Relaxed structures: Pm-3m VTc(110) on Ia-3 In2O3(110)

6 cells of VTc(110) on 1 of In2O3(110), with [001] along [1-1-1]; the film is strained by −2.4% and −2.4% in the plane and +2.1% along its normal. The learned potential PET-MAD placed the film on the substrate, for up to three pairs of terminations. DFT then relaxed up to 6 Å on each side of the interface, with the rest of the substrate held and the rest of the film rigid, and the same atoms of each slab alone.

The interface (48 In, 72 O, 36 Tc and 36 V atoms), relaxed in r2SCAN+rVV10:
192
Lattice="8.7904 0 0 -2.9301 8.2877 0 0 0 48" pbc="T T F"
O 0.32 7.02 7.446
O 0.902 1.306 7.454
O 5.418 1.057 7.554
O 3.664 4.838 7.624
In 4.798 3.086 7.67
O 6.845 3.385 7.7
In 1.691 5.518 7.72
O 5 7.516 7.744
In 7.545 1.299 7.754
In -1.684 7.495 7.892
O 0.865 4.147 9.035
In 4.213 0.156 9.071
O 3.604 2.319 9.191
O 6.551 5.867 9.322
In 4.423 6.233 9.311
In 1.469 2.082 9.369
O 2.29 6.598 9.466
In -1.246 4.022 9.618
O 2.134 0.012 9.721
O -0.659 1.901 9.752
O 5.002 0.757 11.011
In 1.678 5.042 10.955
O 3.889 4.952 11.03
O 5.015 7.529 11.015
In 4.196 2.835 11.218
In -1.663 6.976 11.181
O 1.969 2.919 11.345
O 6.278 3.258 11.282
O -0.416 5.165 11.332
In 7.112 1.171 11.442
O -0.69 8.175 12.645
O 1.973 6.181 12.708
In 4.199 6.355 12.727
O -0.429 2.224 12.904
In 4.395 0 12.968
In -1.465 4.144 12.968
O 6.29 6.064 13.032
In 1.661 1.933 13.209
O 3.887 2.107 13.228
O 6.55 0.113 13.291
In -1.269 7.113 14.522
O 6.29 3.129 14.599
O 3.887 5.387 14.603
O -0.429 5.049 14.663
In 7.522 1.314 14.762
In 1.661 5.458 14.762
O 0.853 0.757 14.926
O 1.973 3.35 14.862
O 0.853 7.533 14.922
In 4.199 3.247 15.003
O 3.783 8.286 16.233
In 7.129 4.283 16.316
O -2.24 6.439 16.297
O 3.62 1.735 16.493
In 1.465 2.072 16.557
O -0.69 2.408 16.62
In 4.395 6.216 16.557
O 2.24 5.992 16.816
In 1.661 8.149 16.797
O 5.007 4.146 16.88
In 7.522 0.897 18.11
O 2.077 3.387 18.188
O -0.853 4.899 18.191
O 0.957 0.794 18.251
In 4.199 2.83 18.351
In -1.662 6.974 18.351
O 5.431 1.015 18.514
O 4.903 7.044 18.511
O 0.429 7.383 18.451
In 1.269 5.319 18.592
O 5.17 4.031 19.822
O 7.833 2.037 19.886
In 1.269 2.211 19.905
In 4.395 0 20.145
In -1.465 4.144 20.145
O 2.501 6.368 20.082
O 3.36 1.92 20.209
In 4.592 6.077 20.386
O -1.973 6.25 20.405
O 0.69 4.257 20.469
In 4.592 2.969 21.699
O 5.431 0.905 21.84
O 0.957 1.243 21.78
O 0.429 7.272 21.776
In 7.522 1.314 21.94
In 1.661 5.458 21.94
O 4.903 7.494 22.039
O 6.713 3.389 22.099
O 3.783 4.901 22.103
In -1.661 7.391 22.18
In 4.192 0.125 23.487
O 3.622 2.246 23.459
O 0.828 4.153 23.475
In 1.454 2.068 23.724
O 6.535 5.9 23.704
In 4.388 6.226 23.735
O 2.241 6.583 23.806
O 2.066 0.007 23.981
O 8.09 1.804 24.001
In -1.305 4.005 23.989
O 3.859 4.865 25.297
In 1.626 5.061 25.31
In 4.207 2.815 25.422
In -1.646 7.029 25.49
O 4.97 0.764 25.564
O 6.263 3.228 25.625
O 4.987 7.381 25.63
In 7.093 1.077 25.713
O 2.043 2.895 25.724
O -0.522 5.184 25.777
O 2.237 0.108 26.683
O 2.086 6.205 26.988
O -0.612 2.014 27.182
In 4.21 5.904 27.186
In 7.347 3.997 27.377
In 1.255 8.075 27.401
In 1.455 1.903 27.482
O 4.395 2.981 28.737
O 4.344 7.848 28.655
O -1.442 6.976 28.832
V 5.726 7.124 29.745
V 2.916 7.196 29.838
Tc 4.404 0.947 29.896
V 2.864 2.986 29.877
V 5.908 3.035 29.929
Tc 4.431 5.036 29.85
Tc -1.431 5.068 29.899
Tc 1.513 5.135 29.94
Tc 1.494 0.957 30.004
Tc 7.353 1.092 29.955
V 0.001 3.044 29.968
V 0.036 7.188 29.988
V -0.008 0.933 32.037
V 5.873 0.977 32.013
Tc 1.465 3.034 32.041
Tc 4.408 3.037 32.028
V 0.023 5.124 32.049
V 2.929 5.1 31.996
V 5.867 5.125 32.021
Tc -1.457 7.16 32.049
Tc 1.494 7.193 32.046
Tc 4.397 7.172 31.976
V 2.935 0.972 32.056
Tc 7.35 3.068 32.071
Tc 1.473 0.966 34.195
Tc 4.406 0.977 34.191
Tc 7.333 0.962 34.178
V 0.007 3.041 34.197
V 2.936 3.044 34.201
V 5.865 3.043 34.198
Tc -1.456 5.117 34.201
Tc 1.478 5.111 34.189
Tc 4.405 5.114 34.173
V 0.01 7.189 34.198
V 2.935 7.184 34.18
V 5.865 7.177 34.2
V 0.009 0.971 36.346
V 2.939 0.971 36.346
V 5.869 0.971 36.346
V 0.009 5.114 36.346
V 2.939 5.114 36.346
V 5.869 5.114 36.346
Tc 1.475 3.042 36.355
Tc 4.405 3.042 36.355
Tc 7.335 3.042 36.355
Tc -1.455 7.186 36.355
Tc 1.475 7.186 36.355
Tc 4.405 7.186 36.355
Tc 1.476 0.969 38.486
Tc 4.406 0.969 38.486
Tc 7.336 0.969 38.486
V 0.011 3.041 38.492
V 2.941 3.041 38.492
V 5.871 3.041 38.492
Tc -1.455 5.113 38.486
Tc 1.476 5.113 38.486
Tc 4.406 5.113 38.486
V 0.011 7.185 38.492
V 2.941 7.185 38.492
V 5.871 7.185 38.492
V 0.017 0.969 40.596
V 2.947 0.969 40.596
V 5.878 0.969 40.596
Tc 1.483 3.039 40.556
Tc 4.414 3.039 40.556
Tc 7.344 3.039 40.556
V 0.017 5.113 40.596
V 2.947 5.113 40.596
V 5.878 5.113 40.596
Tc -1.447 7.183 40.556
Tc 1.483 7.183 40.556
Tc 4.414 7.183 40.556

The strained slab of Pm-3m VTc(110) alone (36 Tc and 36 V atoms), relaxed in r2SCAN+rVV10:
72
Lattice="8.7904 0 0 -2.9301 8.2877 0 0 0 24" pbc="T T F"
Tc 1.465 0.965 6.671
Tc 4.395 0.965 6.671
Tc 7.325 0.965 6.671
V -0.001 3.035 6.657
V 2.929 3.036 6.658
V 5.86 3.036 6.657
Tc -1.465 5.109 6.671
Tc 1.465 5.109 6.671
Tc 4.395 5.109 6.672
V -0.001 7.18 6.657
V 2.929 7.18 6.657
V 5.86 7.18 6.657
V -0.003 0.965 8.743
V 2.927 0.964 8.743
V 5.857 0.965 8.743
V -0.003 5.108 8.742
V 2.927 5.108 8.743
V 5.857 5.108 8.742
Tc 1.463 3.036 8.754
Tc 4.393 3.036 8.754
Tc 7.323 3.036 8.754
Tc -1.467 7.18 8.754
Tc 1.463 7.18 8.754
Tc 4.393 7.18 8.754
Tc 1.463 0.964 10.904
Tc 4.393 0.965 10.904
Tc 7.323 0.965 10.904
V -0.002 3.037 10.91
V 2.928 3.037 10.91
V 5.858 3.037 10.91
Tc -1.467 5.108 10.904
Tc 1.463 5.108 10.904
Tc 4.393 5.108 10.904
V -0.002 7.18 10.91
V 2.928 7.18 10.91
V 5.858 7.18 10.91
V -0.003 0.965 13.066
V 2.927 0.965 13.066
V 5.857 0.965 13.066
Tc 1.463 3.037 13.075
Tc 4.393 3.037 13.075
Tc 7.323 3.037 13.075
V -0.003 5.109 13.066
V 2.927 5.109 13.066
V 5.857 5.109 13.066
Tc -1.467 7.18 13.075
Tc 1.463 7.18 13.075
Tc 4.393 7.18 13.075
Tc 1.464 0.963 15.206
Tc 4.394 0.963 15.206
Tc 7.324 0.963 15.206
V -0.001 3.035 15.211
V 2.929 3.035 15.211
V 5.859 3.035 15.211
Tc -1.467 5.107 15.206
Tc 1.464 5.107 15.206
Tc 4.394 5.107 15.206
V -0.001 7.179 15.211
V 2.929 7.179 15.211
V 5.859 7.179 15.211
V 0.005 0.963 17.316
V 2.935 0.963 17.316
V 5.865 0.963 17.316
Tc 1.471 3.034 17.276
Tc 4.402 3.034 17.276
Tc 7.332 3.034 17.276
V 0.005 5.107 17.316
V 2.935 5.107 17.316
V 5.866 5.107 17.316
Tc -1.459 7.177 17.276
Tc 1.471 7.177 17.276
Tc 4.402 7.177 17.276

The interface (48 In, 72 O, 36 Tc and 36 V atoms), relaxed in r2SCAN+rVV10:
192
Lattice="8.7904 0 0 -2.9301 8.2877 0 0 0 46.08" pbc="T T F"
O 7.971 2.082 6.644
O 5.238 4.043 6.586
O 3.271 1.745 6.816
O 2.665 6.654 6.815
In 1.256 2.319 6.884
In -1.455 4.167 7.006
In 1.458 8.286 6.999
O 0.714 4.318 7.098
O -2.014 6.248 7.119
In 4.649 6.015 7.175
In 4.574 2.972 8.327
O 0.418 7.234 8.513
O 5.415 0.959 8.571
O 0.979 1.196 8.608
In 1.666 5.467 8.588
In 7.533 1.316 8.662
O 3.728 4.884 8.817
O 4.901 7.501 8.811
O 6.699 3.355 8.893
In -1.678 7.342 8.908
O 0.862 4.142 10.107
In 4.191 0.141 10.244
O 3.621 2.295 10.167
O 6.532 5.861 10.411
In 1.471 2.06 10.505
In 4.378 6.213 10.471
O 2.234 6.554 10.507
O 8.112 1.843 10.739
In -1.255 3.996 10.721
O -0.832 8.263 10.792
In 1.661 5.041 12.012
O 5.007 0.755 12.093
O 5.007 7.531 12.09
O 3.887 4.938 12.153
In 4.199 2.83 12.253
In -1.662 6.974 12.253
O 1.973 2.9 12.413
O 6.29 3.239 12.353
O -0.429 5.159 12.417
In 7.129 1.175 12.494
O -0.69 8.175 13.724
O 1.973 6.181 13.788
In 4.199 6.355 13.807
In 4.395 0 14.047
O -0.429 2.224 13.984
In -1.465 4.144 14.047
O 6.29 6.064 14.111
In 1.661 1.933 14.288
O 3.887 2.107 14.307
O 6.55 0.113 14.371
In -1.269 7.113 15.601
O 6.29 3.129 15.678
O -0.429 5.049 15.742
O 3.887 5.387 15.682
In 7.522 1.314 15.842
In 1.661 5.458 15.842
O 1.973 3.35 15.941
O 0.853 0.757 16.005
O 0.853 7.533 16.002
In 4.199 3.247 16.082
O 3.783 8.286 17.313
In 7.129 4.283 17.395
O -2.24 6.439 17.377
O 3.62 1.735 17.572
In 1.465 2.072 17.636
In 4.395 6.216 17.636
O -0.69 2.408 17.7
O 2.24 5.992 17.896
In 1.661 8.149 17.877
O 5.007 4.146 17.959
In 7.522 0.897 19.19
O 0.957 0.794 19.331
O 2.077 3.387 19.267
O -0.853 4.899 19.271
In 4.199 2.83 19.43
In -1.662 6.974 19.43
O 0.429 7.383 19.53
O 5.431 1.015 19.594
O 4.903 7.044 19.59
In 1.269 5.319 19.671
O 5.17 4.031 20.901
O 7.833 2.037 20.965
In 1.269 2.211 20.984
In 4.395 0 21.225
In -1.465 4.144 21.225
O 2.501 6.368 21.161
O 3.36 1.92 21.288
O 0.69 4.257 21.548
In 4.592 6.077 21.465
O -1.973 6.25 21.484
In 4.605 2.975 22.744
O 5.436 0.943 22.898
O 0.937 1.288 22.854
O 0.428 7.254 22.857
In 7.518 1.315 22.975
In 1.668 5.434 23.021
O 6.722 3.441 23.229
O 3.794 4.877 23.159
In -1.658 7.422 23.22
O 4.946 7.47 23.192
In 4.202 0.147 24.492
O 3.548 2.299 24.523
O 2.386 6.636 24.724
In 1.418 2.154 24.794
O 0.847 4.254 24.771
In 4.482 6.087 24.804
O 6.661 5.961 24.945
O 2.061 0.129 25.017
O 8.087 1.825 25.015
In -1.3 3.991 25.165
O 3.819 4.728 26.27
O 4.935 0.586 26.431
In 1.718 5.542 26.427
In 4.163 2.647 26.51
In 7.033 1.077 26.648
In -1.336 7.185 26.58
O 6.233 3.217 26.734
O 1.618 2.254 27.412
O 4.617 6.724 27.428
O -0.437 4.53 27.467
V 4.365 4.995 28.248
V 0.594 3.381 28.651
V 1.595 0.744 28.78
Tc 6.894 4.048 28.795
V -0.289 6.112 28.783
V 3.576 7.566 28.835
Tc 1.104 8.209 28.751
Tc 6.055 6.941 28.902
V 5.461 2.107 29
Tc 3.054 2.745 28.968
Tc 7.946 1.344 29.102
Tc 2.163 5.481 29.062
V 6.444 5.501 30.911
Tc 5.945 0.672 31.012
V 3.518 1.343 30.97
Tc 1.113 2.058 31.021
V 7.468 2.795 31.005
Tc 4.998 3.458 30.977
V 2.567 4.113 31.04
Tc 0.093 4.8 30.973
Tc 4.059 6.213 30.994
V 1.596 6.907 31.001
Tc -0.814 7.58 30.978
V 5.507 8.262 31.027
V 1.596 0.674 33.148
V 5.499 2.06 33.132
Tc 6.955 4.136 33.145
Tc 2.074 5.513 33.148
V -0.368 6.204 33.125
Tc 7.939 1.368 33.161
Tc 3.061 2.75 33.157
V 0.611 3.446 33.167
V 4.529 4.829 33.154
Tc 5.999 6.893 33.151
V 3.55 7.584 33.156
Tc 1.104 8.274 33.167
Tc 5.987 0.68 35.319
V 3.545 1.37 35.31
Tc 1.103 2.061 35.319
V 7.452 2.751 35.31
Tc 5.01 3.443 35.319
V 2.569 4.133 35.31
Tc 0.126 4.824 35.319
V 6.475 5.514 35.31
Tc 4.033 6.205 35.319
V 1.592 6.895 35.31
Tc -0.85 7.586 35.319
V 5.499 8.276 35.31
Tc 7.939 1.371 37.45
Tc 3.055 2.752 37.45
Tc 6.962 4.133 37.45
Tc 2.078 5.515 37.45
Tc 5.985 6.896 37.45
Tc 1.102 8.277 37.45
V 1.59 0.681 37.456
V 5.497 2.062 37.456
V 0.613 3.443 37.456
V 4.52 4.825 37.456
V -0.363 6.206 37.456
V 3.543 7.587 37.456
Tc 5.981 0.687 39.52
Tc 1.097 2.068 39.52
Tc 5.004 3.45 39.52
Tc 0.121 4.831 39.52
Tc 4.028 6.212 39.52
Tc -0.856 7.594 39.52
V 3.541 1.377 39.56
V 7.448 2.759 39.56
V 2.564 4.14 39.56
V 6.471 5.521 39.56
V 1.588 6.902 39.56
V 5.495 8.284 39.56
